Relaxed point defects in Ga2Hf5N3 (R-3m)

Each is one defect in a periodic cell, named by the atoms that it adds and removes. Nearby atoms may have rearranged, and its site needn't be the most stable one. Unless it was free, the lattice is the bulk crystal's, which may come from another functional.

O in place of one N atom (Ga18Hf45N26O), relaxed in r2SCAN:
90
Lattice="-3.1903 3.6838 16.5611 -7.9757 -4.6047 16.5611 -1.5951 -0.9209 33.1222" pbc="T T T"
Hf -3.186 -1.839 7.017
Hf -1.592 0.922 7.02
N -1.592 -0.919 8.286
Ga -3.199 -1.847 11.754
Ga -1.591 0.923 11.758
Hf -3.184 -0.004 13.94
Hf -4.78 -2.76 13.954
N -6.378 -3.682 15.276
N -4.783 -0.918 15.276
N -1.59 -0.918 15.285
N -3.189 1.845 15.277
Hf -1.638 0.949 16.509
Hf -7.966 -4.599 16.576
Hf -6.38 -1.839 16.564
Hf -3.186 -1.839 16.563
Hf -4.783 0.914 16.577
N -4.784 -2.762 17.848
N -3.173 0.001 17.842
Hf -6.379 -3.683 19.18
Hf -4.786 -0.922 19.18
Hf -1.618 -0.934 19.208
Hf -3.183 1.838 19.177
Ga -7.976 -4.605 21.368
Ga -6.374 -1.843 21.373
Ga -3.191 -1.842 21.373
Ga -4.781 0.928 21.367
Hf -6.378 -3.683 23.58
Hf -7.972 -0.919 23.575
Hf -4.782 -0.918 23.578
Hf -1.592 -0.919 23.575
Hf -3.187 1.844 23.581
N -7.973 -2.76 24.846
N -4.783 -2.761 24.842
N -6.377 0.001 24.844
N -3.187 0.002 24.846
Hf -7.973 -4.603 26.113
Hf -6.378 -1.84 26.112
Hf -3.189 -1.841 26.109
Hf -4.783 0.922 26.113
Ga -6.38 -3.684 28.319
Ga -7.973 -0.907 28.315
Ga -4.78 -0.921 28.321
Ga -1.597 -0.922 28.32
Ga -3.187 1.845 28.319
Hf -7.971 -4.602 30.51
Hf -9.559 -1.837 30.501
Hf -6.382 -1.837 30.501
Hf -3.184 -1.839 30.522
Hf -4.785 0.928 30.501
N -7.972 -2.763 31.845
N -4.78 -2.76 31.837
N -6.376 0.001 31.837
N -3.187 0 31.838
Hf -6.332 -3.656 33.07
Hf -7.973 -0.922 33.125
Hf -4.79 -0.915 33.138
Hf -3.187 1.79 33.07
O -7.973 -4.603 34.349
N -9.562 -1.854 34.403
N -6.386 -1.853 34.403
N -3.188 -1.841 34.41
N -4.776 0.935 34.403
Hf -4.792 -2.767 35.739
Hf -6.382 0 35.741
Hf -3.19 0.008 35.738
Hf -7.975 -2.737 35.77
Ga -9.568 -3.682 37.935
Ga -6.378 -3.682 37.935
Ga -7.973 -0.915 37.934
Ga -4.777 -0.921 37.929
Hf -7.972 -2.76 40.136
Hf -6.376 0.001 40.139
N -7.973 -4.604 41.403
N -9.567 -1.841 41.408
N -6.378 -1.839 41.405
N -4.782 0.923 41.408
Hf -9.567 -3.683 42.673
Hf -6.378 -3.682 42.666
Hf -7.973 -0.919 42.674
Hf -4.783 -0.92 42.674
Ga -7.962 -2.767 44.876
Ga -6.378 0.005 44.882
Hf -9.561 -3.677 47.062
Hf -7.972 -0.925 47.062
N -9.569 -1.839 48.406
N -9.576 -3.67 50.964
N -7.988 -0.92 50.964
Hf -9.548 -1.854 52.331
Ga -11.163 -2.762 54.496
Hf -11.164 -2.761 59.234

S in place of one N atom (Ga18Hf45N26S), relaxed in r2SCAN:
90
Lattice="-3.1903 3.6838 16.5611 -7.9757 -4.6047 16.5611 -1.5951 -0.9209 33.1222" pbc="T T T"
Hf -3.182 -1.837 7.009
Hf -1.594 0.913 7.009
N -1.595 -0.921 8.272
Ga -3.129 -1.807 11.792
Ga -1.595 0.853 11.793
Hf -4.781 -2.761 13.931
Hf -3.192 0.005 13.964
N -6.38 -3.683 15.267
N -4.786 -0.924 15.279
N -1.593 -0.92 15.286
N -3.186 1.844 15.281
Hf -3.19 -1.842 16.561
N -4.787 -2.764 17.836
N -3.187 -0.001 17.844
Hf -6.388 -3.688 19.156
Hf -4.789 -0.917 19.159
Hf -1.599 -0.923 19.192
Hf -3.196 1.842 19.166
Ga -6.322 -1.876 21.329
Ga -3.251 -1.877 21.33
Ga -7.977 -4.605 21.355
Ga -4.785 0.923 21.355
Hf -7.866 -0.983 23.495
Hf -1.703 -0.983 23.494
Hf -6.374 -3.68 23.568
Hf -4.785 -0.927 23.568
Hf -3.197 1.847 23.57
N -7.966 -2.78 24.842
N -6.362 0 24.842
N -3.209 0 24.842
N -4.785 -2.763 24.851
Hf -7.982 -4.608 26.115
Hf -6.374 -1.847 26.113
Hf -3.198 -1.847 26.113
Hf -4.786 0.927 26.115
Ga -6.38 -3.683 28.328
Ga -7.946 -0.94 28.331
Ga -4.786 -0.923 28.328
Ga -1.625 -0.938 28.332
Ga -3.249 1.876 28.354
Hf -7.968 -4.601 30.527
Hf -9.568 -1.841 30.494
Hf -6.375 -1.842 30.517
Hf -3.19 -1.842 30.516
Hf -4.782 0.917 30.525
N -7.977 -2.762 31.843
N -4.787 -2.764 31.848
N -6.383 0.001 31.84
N -3.187 0.003 31.842
Hf -9.57 -3.684 33.132
Hf -6.38 -3.683 33.133
Hf -7.977 -0.921 33.112
Hf -4.784 -0.923 33.122
Hf -1.596 -0.921 33.112
N -7.977 -4.605 34.416
N -9.569 -1.843 34.401
N -6.385 -1.844 34.403
N -3.189 -1.841 34.396
N -4.785 0.924 34.405
Hf -4.785 -2.763 35.728
Hf -6.379 -0.005 35.72
Hf -3.193 -0.005 35.727
Hf -7.978 -2.764 35.75
Ga -9.6 -3.665 37.913
Ga -6.351 -3.667 37.913
Ga -7.976 -0.853 37.89
Ga -4.783 -0.922 37.916
Hf -7.975 -2.636 40.057
Hf -6.385 0.003 40.129
S -7.976 -4.605 41.403
N -9.58 -1.825 41.403
N -6.371 -1.826 41.403
N -4.795 0.905 41.403
Hf -9.681 -3.621 42.749
Hf -7.976 -0.913 42.674
Hf -4.781 -0.924 42.676
Hf -6.273 -3.622 42.75
Ga -7.977 -2.728 44.892
Ga -6.383 0.001 44.889
Hf -9.568 -3.682 47.055
Hf -7.973 -0.916 47.078
N -9.571 -1.843 48.404
Hf -11.165 -2.762 49.693
Hf -7.976 -2.764 49.674
Hf -6.382 0.002 49.683
N -9.571 -3.682 50.963
N -7.979 -0.924 50.964
Hf -9.573 -1.844 52.311
Ga -11.164 -2.798 54.474
Hf -11.167 -2.889 59.31

H in place of one N atom (Ga18HHf45N26), relaxed in r2SCAN:
90
Lattice="-3.1903 3.6838 16.5611 -7.9757 -4.6047 16.5611 -1.5951 -0.9209 33.1222" pbc="T T T"
Hf -3.189 -1.841 7.018
Hf -1.595 0.921 7.016
N -1.595 -0.921 8.283
Ga -3.195 -1.845 11.762
Ga -1.594 0.921 11.766
Hf -4.784 -2.762 13.951
Hf -3.18 0 13.951
N -1.615 -0.932 15.249
N -6.377 -3.682 15.276
N -4.786 -0.923 15.277
N -3.19 1.841 15.269
Hf -1.618 0.935 16.534
Hf -7.967 -4.6 16.578
Hf -3.181 -1.837 16.567
Hf -4.785 0.91 16.577
N -4.785 -2.763 17.846
N -3.221 -0.007 17.852
Hf -1.61 -0.929 19.148
Hf -6.38 -3.683 19.183
Hf -4.788 -0.924 19.185
Hf -3.173 1.831 19.164
Ga -7.993 -4.615 21.36
Ga -6.418 -1.822 21.359
Ga -3.151 -1.819 21.36
Ga -4.786 0.94 21.361
Hf -6.385 -3.686 23.563
Hf -7.978 -0.92 23.579
Hf -4.786 -0.915 23.563
Hf -1.591 -0.919 23.578
Hf -3.191 1.842 23.577
N -7.974 -2.764 24.842
N -4.786 -2.763 24.827
N -6.378 -0.001 24.843
N -3.192 0 24.841
Hf -7.975 -4.604 26.108
Hf -6.379 -1.845 26.109
Hf -3.193 -1.843 26.101
Hf -4.785 0.921 26.114
Ga -6.38 -3.684 28.326
Ga -7.973 -0.918 28.324
Ga -4.772 -0.93 28.322
Ga -1.613 -0.931 28.321
Ga -3.19 1.843 28.328
Hf -7.975 -4.605 30.543
Hf -6.386 -1.85 30.513
Hf -9.565 -1.85 30.511
Hf -3.188 -1.841 30.522
Hf -4.781 0.93 30.512
N -4.786 -2.763 31.829
N -7.976 -2.739 31.812
N -6.383 0.001 31.838
N -3.19 0 31.83
Hf -6.359 -3.671 33.095
Hf -7.976 -0.931 33.13
Hf -4.794 -0.915 33.138
Hf -3.19 1.816 33.095
N -9.58 -1.814 34.412
N -6.371 -1.812 34.411
N -3.191 -1.842 34.425
N -4.807 0.898 34.413
H -7.972 -4.603 34.463
Hf -4.805 -2.774 35.725
Hf -7.975 -2.749 35.712
Hf -6.384 0 35.746
Hf -3.191 0.021 35.725
Ga -9.55 -3.694 37.922
Ga -6.399 -3.694 37.924
Ga -7.977 -0.963 37.921
Ga -4.769 -0.931 37.922
Hf -7.976 -2.765 40.14
Hf -6.376 -0.003 40.125
N -7.976 -4.605 41.408
N -9.571 -1.84 41.403
N -6.38 -1.839 41.404
N -4.786 0.919 41.402
Hf -9.572 -3.683 42.676
Hf -6.381 -3.684 42.673
Hf -7.977 -0.918 42.67
Hf -4.785 -0.92 42.675
Ga -7.971 -2.762 44.885
Ga -6.382 0.016 44.883
Hf -9.574 -3.675 47.072
Hf -7.986 -0.921 47.074
N -9.551 -1.854 48.373
Hf -7.985 -2.758 49.691
N -9.552 -3.705 50.973
N -7.945 -0.927 50.972
Hf -9.558 -1.848 52.273
Ga -11.165 -2.74 54.483
Hf -11.166 -2.764 59.238

As in place of one N atom (AsGa18Hf45N26), relaxed in r2SCAN:
90
Lattice="-3.1903 3.6838 16.5611 -7.9757 -4.6047 16.5611 -1.5951 -0.9209 33.1222" pbc="T T T"
Hf -3.184 -1.838 7.011
Hf -1.595 0.915 7.012
N -1.595 -0.921 8.268
Hf -4.637 -2.677 9.666
Ga -3.103 -1.792 11.811
Ga -1.593 0.82 11.812
Hf -4.781 -2.76 13.925
Hf -3.195 0.006 13.976
N -6.38 -3.683 15.262
N -4.787 -0.926 15.279
N -1.592 -0.919 15.288
N -3.184 1.845 15.281
Hf -3.19 -1.842 16.561
N -4.788 -2.764 17.834
N -3.185 -0.001 17.843
Hf -6.39 -3.689 19.143
Hf -4.788 -0.913 19.146
Hf -1.599 -0.923 19.198
Hf -3.197 1.844 19.162
Ga -6.294 -1.894 21.311
Ga -3.278 -1.892 21.311
Ga -7.977 -4.606 21.353
Ga -4.783 0.926 21.353
Hf -7.826 -1.006 23.456
Hf -1.744 -1.007 23.456
Hf -6.371 -3.678 23.57
Hf -4.784 -0.93 23.569
Hf -3.195 1.845 23.573
N -7.963 -2.785 24.842
N -6.354 0 24.84
N -3.217 0 24.843
N -4.786 -2.763 24.855
Hf -7.985 -4.61 26.114
Hf -6.376 -1.845 26.111
Hf -3.197 -1.846 26.111
Hf -4.787 0.93 26.115
Hf -9.572 -2.014 26.227
Ga -6.379 -3.683 28.33
Ga -7.938 -0.944 28.337
Ga -4.788 -0.926 28.331
Ga -1.632 -0.942 28.338
Ga -3.277 1.894 28.373
Hf -7.966 -4.599 30.54
Hf -9.568 -1.842 30.488
Hf -6.373 -1.844 30.522
Hf -3.193 -1.843 30.521
Hf -4.783 0.913 30.537
N -7.978 -2.762 31.845
N -4.788 -2.764 31.85
N -6.385 0.001 31.84
N -3.185 0.004 31.842
Hf -9.569 -3.683 33.137
Hf -6.38 -3.684 33.138
Hf -7.977 -0.922 33.107
Hf -4.784 -0.924 33.122
Hf -1.596 -0.921 33.107
N -7.976 -4.605 34.421
N -9.569 -1.843 34.4
N -6.386 -1.845 34.402
N -3.188 -1.84 34.395
N -4.783 0.926 34.404
Hf -4.783 -2.761 35.723
Hf -6.375 -0.006 35.708
Hf -3.192 -0.007 35.723
Hf -7.978 -2.763 35.756
Ga -9.608 -3.66 37.908
Ga -6.343 -3.662 37.906
Ga -4.78 -0.921 37.914
Ga -7.977 -0.82 37.872
Hf -7.975 -2.59 40.017
Hf -6.388 0.005 40.13
As -7.976 -4.605 41.403
N -9.584 -1.82 41.403
N -6.367 -1.819 41.402
N -4.799 0.898 41.404
Hf -7.976 -0.915 42.672
Hf -4.778 -0.926 42.676
Hf -9.721 -3.598 42.788
Ga -7.977 -2.718 44.898
Ga -6.386 0 44.892
Hf -9.57 -3.681 47.049
Hf -7.974 -0.914 47.083
N -9.571 -1.844 48.406
Hf -11.164 -2.762 49.698
Hf -7.978 -2.764 49.668
Hf -6.382 0.003 49.683
N -9.571 -3.682 50.961
N -7.981 -0.925 50.964
Hf -9.572 -1.844 52.317
Ga -11.164 -2.807 54.469

Cl in place of one N atom (ClGa18Hf45N26), relaxed in r2SCAN:
90
Lattice="-3.1903 3.6838 16.5611 -7.9757 -4.6047 16.5611 -1.5951 -0.9209 33.1222" pbc="T T T"
Hf -3.183 -1.837 7.031
Hf -1.592 0.919 7.036
N -1.592 -0.919 8.3
Ga -3.217 -1.857 11.745
Ga -1.582 0.923 11.75
Hf -3.185 -0.01 13.917
Hf -4.781 -2.76 13.954
N -3.22 1.863 15.229
N -6.377 -3.682 15.262
N -4.782 -0.918 15.261
N -1.602 -0.925 15.258
Hf -1.708 0.989 16.416
Hf -7.964 -4.598 16.57
Hf -3.182 -1.837 16.558
Hf -4.782 0.912 16.568
N -4.783 -2.762 17.833
N -3.18 0.009 17.836
Hf -6.369 -3.677 19.181
Hf -4.785 -0.933 19.181
Hf -3.191 1.843 19.171
Hf -1.75 -1.011 19.313
Ga -7.984 -4.609 21.376
Ga -6.285 -1.894 21.425
Ga -3.278 -1.893 21.425
Ga -4.781 0.936 21.375
Hf -6.381 -3.684 23.61
Hf -7.968 -0.921 23.564
Hf -4.782 -0.914 23.61
Hf -1.596 -0.922 23.567
Hf -3.19 1.845 23.597
N -7.976 -2.756 24.854
N -4.783 -2.762 24.862
N -6.382 0 24.851
N -3.182 0.002 24.856
Hf -7.974 -4.604 26.118
Hf -6.381 -1.839 26.122
Hf -3.187 -1.84 26.12
Hf -4.784 0.924 26.12
Ga -6.39 -3.689 28.313
Ga -7.978 -0.891 28.304
Ga -4.787 -0.915 28.309
Ga -1.584 -0.915 28.305
Ga -3.182 1.852 28.311
Hf -7.971 -4.602 30.501
Hf -9.555 -1.832 30.481
Hf -6.387 -1.832 30.477
Hf -3.184 -1.838 30.492
Hf -4.791 0.931 30.478
N -7.972 -2.75 31.818
N -4.749 -2.742 31.789
N -6.377 0.001 31.822
N -3.187 -0.037 31.79
Hf -6.262 -3.616 32.978
Hf -3.188 1.71 32.977
Hf -7.973 -0.927 33.119
Hf -4.792 -0.914 33.129
N -9.571 -1.853 34.397
N -6.375 -1.852 34.397
N -3.188 -1.841 34.401
N -4.772 0.925 34.397
Cl -7.974 -4.604 34.514
Hf -4.784 -2.762 35.733
Hf -6.391 0.006 35.742
Hf -3.19 -0.001 35.732
Hf -7.975 -2.583 35.876
Ga -4.77 -0.925 37.936
Ga -9.609 -3.659 37.956
Ga -6.336 -3.658 37.956
Ga -7.973 -0.813 37.986
Hf -7.972 -2.756 40.125
Hf -6.373 0 40.171
N -7.974 -4.604 41.388
N -9.565 -1.845 41.415
N -6.381 -1.843 41.412
N -4.779 0.927 41.417
Hf -9.564 -3.684 42.668
Hf -6.382 -3.684 42.657
Hf -7.973 -0.923 42.683
Hf -4.782 -0.922 42.681
Ga -7.951 -2.779 44.865
Ga -6.376 -0.004 44.87
Hf -9.555 -3.676 47.042
Hf -7.971 -0.932 47.038
N -9.558 -1.845 48.379
Hf -7.979 -2.758 49.68
N -9.581 -3.679 50.958
N -7.982 -0.911 50.958
Hf -9.415 -1.931 52.437
Ga -11.164 -2.808 54.517
Hf -11.163 -2.756 59.229

Si in place of one N atom (Ga18Hf45N26Si), relaxed in r2SCAN:
90
Lattice="-3.1903 3.6838 16.5611 -7.9757 -4.6047 16.5611 -1.5951 -0.9209 33.1222" pbc="T T T"
Hf -3.188 -1.84 7.012
Hf -1.595 0.92 7.013
N -1.595 -0.921 8.263
Ga -3.121 -1.802 11.804
Ga -1.594 0.841 11.804
Hf -4.783 -2.761 13.928
Hf -3.195 0.005 13.97
N -6.38 -3.683 15.263
N -4.787 -0.925 15.278
N -1.593 -0.92 15.286
N -3.185 1.844 15.28
Hf -3.19 -1.842 16.561
N -4.787 -2.764 17.836
N -3.186 -0.001 17.844
Hf -6.388 -3.688 19.149
Hf -4.788 -0.914 19.152
Hf -1.598 -0.922 19.194
Hf -3.196 1.844 19.16
Ga -6.312 -1.883 21.319
Ga -3.26 -1.882 21.319
Ga -7.981 -4.608 21.352
Ga -4.782 0.929 21.352
Hf -7.849 -0.993 23.484
Hf -1.721 -0.994 23.483
Hf -6.371 -3.678 23.568
Hf -4.784 -0.93 23.567
Hf -3.191 1.843 23.574
N -7.957 -2.795 24.842
N -6.343 0 24.841
N -3.228 0 24.843
N -4.786 -2.763 24.859
Hf -7.985 -4.61 26.115
Hf -6.38 -1.843 26.11
Hf -3.193 -1.843 26.11
Hf -4.787 0.93 26.116
Ga -6.375 -3.681 28.331
Ga -7.943 -0.942 28.335
Ga -4.789 -0.929 28.331
Ga -1.627 -0.939 28.337
Ga -3.258 1.883 28.365
Hf -7.968 -4.6 30.534
Hf -9.569 -1.842 30.491
Hf -6.374 -1.844 30.523
Hf -3.193 -1.844 30.522
Hf -4.783 0.914 30.531
N -7.977 -2.762 31.844
N -4.788 -2.764 31.85
N -6.385 0.001 31.84
N -3.186 0.003 31.841
Hf -9.569 -3.683 33.134
Hf -6.381 -3.684 33.136
Hf -7.978 -0.922 33.11
Hf -4.784 -0.923 33.122
Hf -1.595 -0.921 33.108
N -7.976 -4.605 34.42
N -9.569 -1.843 34.4
N -6.385 -1.844 34.403
N -3.188 -1.841 34.395
N -4.784 0.925 34.405
Hf -4.782 -2.761 35.723
Hf -6.376 -0.005 35.713
Hf -3.191 -0.007 35.721
Hf -7.978 -2.763 35.753
Ga -9.603 -3.663 37.909
Ga -6.349 -3.666 37.908
Ga -4.776 -0.922 37.913
Ga -7.977 -0.841 37.88
Hf -7.974 -2.617 40.045
Hf -6.388 0.006 40.128
Si -7.976 -4.605 41.403
N -9.59 -1.809 41.403
N -6.362 -1.809 41.402
N -4.804 0.889 41.404
Hf -7.976 -0.92 42.671
Hf -4.778 -0.927 42.677
Hf -9.698 -3.612 42.761
Hf -6.255 -3.611 42.761
Ga -7.978 -2.724 44.896
Ga -6.389 0.001 44.892
Hf -9.57 -3.682 47.052
Hf -7.975 -0.914 47.084
N -9.571 -1.844 48.405
Hf -11.164 -2.762 49.695
Hf -7.977 -2.764 49.671
Hf -6.382 0.002 49.683
N -9.571 -3.682 50.962
N -7.98 -0.924 50.965
Hf -9.572 -1.844 52.314
Ga -11.164 -2.802 54.47
Hf -11.167 -2.909 59.322

P in place of one N atom (Ga18Hf45N26P), relaxed in r2SCAN:
90
Lattice="-3.1903 3.6838 16.5611 -7.9757 -4.6047 16.5611 -1.5951 -0.9209 33.1222" pbc="T T T"
Hf -3.183 -1.838 7.009
Hf -1.595 0.914 7.01
N -1.595 -0.921 8.27
Ga -3.126 -1.805 11.797
Ga -1.594 0.848 11.797
Hf -4.782 -2.761 13.929
Hf -3.193 0.005 13.966
N -6.38 -3.683 15.265
N -4.786 -0.925 15.278
N -1.593 -0.92 15.286
N -3.186 1.844 15.28
Hf -3.19 -1.842 16.561
N -4.787 -2.764 17.836
N -3.187 -0.001 17.844
Hf -6.388 -3.688 19.153
Hf -4.788 -0.916 19.156
Hf -1.598 -0.923 19.193
Hf -3.196 1.843 19.164
Ga -6.318 -1.879 21.325
Ga -3.255 -1.879 21.326
Ga -7.978 -4.606 21.353
Ga -4.784 0.925 21.353
Hf -7.863 -0.985 23.494
Hf -1.706 -0.985 23.493
Hf -6.373 -3.68 23.568
Hf -4.784 -0.928 23.568
Hf -3.196 1.846 23.571
N -7.962 -2.787 24.842
N -6.353 0 24.841
N -3.218 0 24.842
N -4.785 -2.763 24.852
Hf -7.983 -4.609 26.115
Hf -6.375 -1.846 26.113
Hf -3.198 -1.846 26.113
Hf -4.786 0.928 26.115
Ga -6.378 -3.682 28.33
Ga -7.943 -0.942 28.332
Ga -4.787 -0.925 28.33
Ga -1.628 -0.94 28.333
Ga -3.253 1.879 28.358
Hf -7.968 -4.6 30.53
Hf -9.568 -1.841 30.492
Hf -6.374 -1.843 30.519
Hf -3.192 -1.843 30.518
Hf -4.782 0.916 30.527
N -7.977 -2.762 31.843
N -4.787 -2.764 31.849
N -6.384 0.001 31.839
N -3.186 0.003 31.841
Hf -9.569 -3.683 33.133
Hf -6.38 -3.684 33.134
Hf -7.977 -0.922 33.111
Hf -4.784 -0.923 33.122
Hf -1.595 -0.921 33.11
N -7.976 -4.605 34.418
N -9.569 -1.843 34.401
N -6.385 -1.844 34.403
N -3.188 -1.841 34.396
N -4.784 0.925 34.405
Hf -4.784 -2.762 35.726
Hf -6.378 -0.005 35.717
Hf -3.192 -0.006 35.725
Hf -7.978 -2.763 35.752
Ga -9.603 -3.663 37.912
Ga -6.348 -3.665 37.911
Ga -4.781 -0.922 37.914
Ga -7.976 -0.848 37.886
Hf -7.975 -2.634 40.055
Hf -6.386 0.004 40.129
P -7.976 -4.605 41.403
N -9.585 -1.818 41.403
N -6.367 -1.818 41.402
N -4.799 0.897 41.403
Hf -7.976 -0.914 42.674
Hf -4.78 -0.925 42.676
Hf -9.683 -3.62 42.75
Hf -6.27 -3.62 42.752
Ga -7.977 -2.724 44.894
Ga -6.385 0.001 44.891
Hf -9.569 -3.682 47.054
Hf -7.974 -0.915 47.08
N -9.571 -1.844 48.404
Hf -11.165 -2.762 49.694
Hf -7.977 -2.764 49.672
Hf -6.382 0.002 49.683
N -9.571 -3.682 50.962
N -7.98 -0.924 50.964
Hf -9.572 -1.844 52.313
Ga -11.164 -2.801 54.473
Hf -11.167 -2.892 59.312

F in place of one N atom (FGa18Hf45N26), relaxed in r2SCAN:
90
Lattice="-3.1903 3.6838 16.5611 -7.9757 -4.6047 16.5611 -1.5951 -0.9209 33.1222" pbc="T T T"
Hf -3.187 -1.84 7.024
Hf -1.596 0.919 7.029
N -1.595 -0.921 8.293
Ga -3.218 -1.858 11.748
Ga -1.584 0.919 11.756
Hf -3.186 -0.015 13.927
Hf -4.784 -2.762 13.963
N -6.382 -3.685 15.269
N -4.785 -0.916 15.269
N -1.592 -0.919 15.288
N -3.21 1.853 15.251
Hf -1.708 0.987 16.437
Hf -7.961 -4.597 16.586
Hf -3.183 -1.838 16.561
Hf -4.785 0.905 16.587
N -4.786 -2.763 17.845
N -3.159 -0.002 17.841
Hf -6.376 -3.681 19.181
Hf -4.788 -0.93 19.184
Hf -3.179 1.834 19.169
Hf -1.692 -0.977 19.261
Ga -7.985 -4.61 21.369
Ga -6.342 -1.867 21.4
Ga -3.227 -1.863 21.401
Ga -4.783 0.933 21.368
Hf -6.384 -3.686 23.594
Hf -7.973 -0.922 23.57
Hf -4.785 -0.916 23.591
Hf -1.597 -0.922 23.572
Hf -3.192 1.842 23.59
N -4.786 -2.763 24.847
N -6.381 -0.002 24.848
N -7.977 -2.759 24.851
N -3.188 0.001 24.853
Hf -7.977 -4.605 26.115
Hf -6.381 -1.842 26.118
Hf -3.192 -1.843 26.111
Hf -4.787 0.921 26.118
Ga -6.394 -3.691 28.318
Ga -7.976 -0.894 28.308
Ga -4.781 -0.922 28.316
Ga -1.601 -0.924 28.314
Ga -3.187 1.852 28.317
Hf -7.974 -4.604 30.52
Hf -9.555 -1.834 30.489
Hf -6.393 -1.835 30.488
Hf -3.187 -1.84 30.523
Hf -4.796 0.932 30.488
N -7.975 -2.765 31.847
N -4.765 -2.751 31.812
N -6.376 -0.002 31.83
N -3.191 -0.023 31.812
Hf -6.267 -3.618 32.999
Hf -3.19 1.711 32.998
Hf -7.976 -0.929 33.123
Hf -4.799 -0.912 33.148
F -7.974 -4.604 34.27
N -9.553 -1.869 34.402
N -6.398 -1.868 34.402
N -3.191 -1.842 34.414
N -4.772 0.949 34.403
Hf -4.801 -2.772 35.732
Hf -6.39 0.002 35.745
Hf -3.192 0.014 35.73
Hf -7.977 -2.655 35.824
Ga -9.576 -3.681 37.948
Ga -6.376 -3.681 37.948
Ga -4.774 -0.925 37.929
Ga -7.978 -0.875 37.961
Hf -7.975 -2.76 40.131
Hf -6.376 -0.002 40.152
N -7.978 -4.606 41.398
N -9.569 -1.845 41.412
N -6.383 -1.841 41.409
N -4.784 0.922 41.414
Hf -9.569 -3.685 42.673
Hf -6.383 -3.685 42.658
Hf -7.976 -0.922 42.679
Hf -4.786 -0.922 42.679
Ga -7.953 -2.776 44.869
Ga -6.379 0.004 44.878
Hf -9.556 -3.674 47.05
Hf -7.976 -0.935 47.049
N -9.572 -1.84 48.408
Hf -7.983 -2.759 49.684
N -9.586 -3.655 50.963
N -8.007 -0.923 50.963
Hf -9.478 -1.897 52.385
Ga -11.166 -2.769 54.509
Hf -11.166 -2.761 59.234

B in place of one N atom (BGa18Hf45N26), relaxed in r2SCAN:
90
Lattice="-3.1903 3.6838 16.5611 -7.9757 -4.6047 16.5611 -1.5951 -0.9209 33.1222" pbc="T T T"
Hf -3.192 -1.843 7.016
Hf -1.595 0.924 7.017
N -1.595 -0.921 8.274
Ga -3.174 -1.833 11.772
Ga -1.595 0.903 11.772
Hf -4.784 -2.762 13.942
Hf -3.192 0.002 13.95
N -6.38 -3.683 15.273
N -4.786 -0.922 15.277
N -1.595 -0.921 15.279
N -3.19 1.842 15.277
Hf -6.381 -1.842 16.559
Hf -3.19 -1.842 16.561
Hf -4.785 0.921 16.561
Hf -1.594 0.921 16.563
N -4.786 -2.763 17.843
N -3.189 0 17.845
Hf -6.383 -3.685 19.171
Hf -4.786 -0.919 19.172
Hf -1.596 -0.922 19.18
Hf -3.193 1.844 19.171
Ga -3.206 -1.851 21.35
Ga -7.981 -4.608 21.36
Ga -6.365 -1.851 21.35
Ga -4.783 0.927 21.36
Hf -6.375 -3.681 23.571
Hf -7.95 -0.935 23.559
Hf -4.785 -0.926 23.571
Hf -1.621 -0.936 23.559
Hf -3.188 1.841 23.578
N -7.965 -2.781 24.842
N -4.785 -2.763 24.848
N -6.36 0 24.841
N -3.211 0 24.842
Hf -7.981 -4.608 26.113
Hf -6.383 -1.841 26.105
Hf -3.188 -1.841 26.106
Hf -4.786 0.926 26.113
Ga -6.375 -3.681 28.323
Ga -7.97 -0.926 28.325
Ga -4.788 -0.927 28.323
Ga -1.601 -0.925 28.326
Ga -3.206 1.851 28.333
Hf -7.973 -4.603 30.512
Hf -9.57 -1.843 30.503
Hf -6.378 -1.844 30.512
Hf -3.192 -1.843 30.511
Hf -4.784 0.919 30.511
N -7.975 -2.763 31.84
N -4.786 -2.763 31.842
N -6.382 0 31.838
N -3.19 0 31.839
Hf -6.381 -3.684 33.127
Hf -7.976 -0.921 33.12
Hf -4.785 -0.921 33.122
Hf -1.595 -0.921 33.118
Hf -3.19 1.842 33.124
N -7.976 -4.605 34.411
N -9.571 -1.842 34.405
N -6.381 -1.842 34.406
N -3.19 -1.841 34.402
N -4.785 0.922 34.406
Hf -7.976 -2.762 35.741
Hf -4.784 -2.762 35.733
Hf -6.379 -0.002 35.733
Hf -3.19 -0.003 35.732
Ga -9.577 -3.678 37.919
Ga -6.374 -3.68 37.918
Ga -7.976 -0.903 37.911
Ga -4.779 -0.922 37.921
Hf -7.975 -2.733 40.12
Hf -6.385 0.003 40.132
B -7.976 -4.605 41.403
N -9.581 -1.824 41.403
N -6.37 -1.824 41.402
N -4.796 0.903 41.403
Hf -9.597 -3.669 42.686
Hf -6.354 -3.669 42.686
Hf -7.976 -0.924 42.666
Hf -4.781 -0.924 42.674
Ga -7.977 -2.755 44.887
Ga -6.387 0.001 44.884
Hf -9.571 -3.683 47.064
Hf -7.976 -0.918 47.073
N -9.57 -1.842 48.401
N -9.571 -3.684 50.966
N -7.976 -0.921 50.967
Hf -9.57 -1.843 52.303
Ga -11.164 -2.771 54.48
Hf -11.166 -2.793 59.247
